Relaxed structures from a DFT study of the reaction Cl* + H* → HCl(g) (recombinative desorption) with one atom from each of two neighbouring top atoms that aren't dimerised (SiH-Cl and GeH-H) on otherwise H-covered Si(001)-2×1

They can include metastable forms and reference structures, such as a clean host or a free molecule. Learned potentials proposed many of the starting structures, and made any amorphous part.

A slab (GeH48Si111), relaxed in r2SCAN+rVV10 with the first 64 atoms held:
160
Lattice="15.3748 0 0 0 15.3748 0 0 0 25" pbc="T T F"
H 1.922 0.789 6
H 5.766 0.789 6
H 9.609 0.789 6
H 13.453 0.789 6
H 1.922 3.055 6
H 5.766 3.055 6
H 9.609 3.055 6
H 13.453 3.055 6
H 1.922 4.633 6
H 5.766 4.633 6
H 9.609 4.633 6
H 13.453 4.633 6
H 1.922 6.899 6
H 5.766 6.899 6
H 9.609 6.899 6
H 13.453 6.899 6
H 1.922 8.476 6
H 5.766 8.476 6
H 9.609 8.476 6
H 13.453 8.476 6
H 1.922 10.742 6
H 5.766 10.742 6
H 9.609 10.742 6
H 13.453 10.742 6
H 1.922 12.32 6
H 5.766 12.32 6
H 9.609 12.32 6
H 13.453 12.32 6
H 1.922 14.586 6
H 5.766 14.586 6
H 9.609 14.586 6
H 13.453 14.586 6
Si 1.922 1.922 6.968
Si 5.766 1.922 6.968
Si 9.609 1.922 6.968
Si 13.453 1.922 6.968
Si 1.922 5.766 6.968
Si 5.766 5.766 6.968
Si 9.609 5.766 6.968
Si 13.453 5.766 6.968
Si 1.922 9.609 6.968
Si 5.766 9.609 6.968
Si 9.609 9.609 6.968
Si 13.453 9.609 6.968
Si 1.922 13.453 6.968
Si 5.766 13.453 6.968
Si 9.609 13.453 6.968
Si 13.453 13.453 6.968
Si 0 1.922 8.327
Si 3.844 1.922 8.327
Si 7.687 1.922 8.327
Si 11.531 1.922 8.327
Si 0 5.766 8.327
Si 3.844 5.766 8.327
Si 7.687 5.766 8.327
Si 11.531 5.766 8.327
Si 0 9.609 8.327
Si 3.844 9.609 8.327
Si 7.687 9.609 8.327
Si 11.531 9.609 8.327
Si 0 13.453 8.327
Si 3.844 13.453 8.327
Si 7.687 13.453 8.327
Si 11.531 13.453 8.327
Si 3.877 0 9.684
Si 7.654 0 9.683
Si 11.564 0 9.684
Si 15.342 0 9.684
Si 3.876 3.843 9.683
Si 7.654 3.843 9.683
Si 11.563 3.844 9.684
Si 15.342 3.843 9.683
Si 3.877 7.687 9.684
Si 7.656 7.687 9.686
Si 11.564 7.687 9.685
Si 15.342 7.687 9.685
Si 3.876 11.531 9.683
Si 7.654 11.531 9.684
Si 11.563 11.531 9.684
Si 15.342 11.532 9.683
Si 1.922 0 10.958
Si 9.609 0 10.957
Si 1.922 3.844 10.958
Si 9.608 3.844 10.959
Si 1.922 7.687 10.958
Si 9.611 7.687 10.962
Si 1.922 11.531 10.958
Si 9.608 11.531 10.959
Si 5.765 0 11.126
Si 13.454 0 11.125
Si 5.765 3.843 11.124
Si 13.453 3.843 11.124
Si 5.767 7.687 11.127
Si 13.452 7.687 11.127
Si 5.765 11.532 11.125
Si 13.453 11.532 11.124
Si 1.922 1.922 12.274
Si 9.608 1.921 12.273
Si 1.922 5.765 12.274
Si 9.61 5.764 12.277
Si 1.922 9.609 12.273
Si 9.61 9.61 12.278
Si 1.922 13.453 12.274
Si 9.608 13.454 12.273
Si 5.765 1.922 12.527
Si 13.454 1.921 12.527
Si 5.765 5.763 12.526
Si 13.455 5.763 12.527
Si 5.765 9.611 12.526
Si 13.455 9.612 12.527
Si 5.765 13.453 12.527
Si 13.453 13.454 12.526
Si 0.109 1.922 13.767
Si 3.734 1.922 13.767
Si 7.796 1.921 13.767
Si 11.422 1.917 13.765
Si 11.425 5.744 13.764
Si 0.11 5.765 13.768
Si 3.735 5.765 13.767
Si 7.794 5.763 13.769
Si 0.11 9.61 13.767
Si 3.735 9.61 13.767
Si 7.794 9.612 13.77
Si 11.425 9.631 13.765
Si 0.109 13.453 13.767
Si 3.734 13.453 13.767
Si 7.797 13.453 13.767
Si 11.422 13.458 13.765
Si 0.718 0 14.987
Si 3.126 0 14.987
Si 8.405 0 14.987
Si 10.812 0 14.986
Si 0.718 3.843 14.987
Si 3.126 3.843 14.987
Si 8.407 3.841 14.989
Si 10.815 3.832 14.988
Si 0.718 7.687 14.986
Si 3.127 7.687 14.986
Si 8.371 7.687 14.994
Ge 10.818 7.687 15.023
Si 0.718 11.531 14.987
Si 3.126 11.531 14.987
Si 8.406 11.534 14.989
Si 10.815 11.543 14.988
H 0.182 0 16.381
H 3.662 0.001 16.381
H 7.87 -0.001 16.38
H 11.349 0 16.379
H 0.182 3.843 16.381
H 3.662 3.843 16.381
H 7.871 3.84 16.383
H 11.353 3.835 16.381
H 0.183 7.687 16.38
H 3.662 7.688 16.38
H 7.827 7.686 16.384
H 0.182 11.53 16.38
H 3.662 11.531 16.38
H 7.871 11.536 16.382
H 11.353 11.541 16.381
H 11.37 7.687 16.456
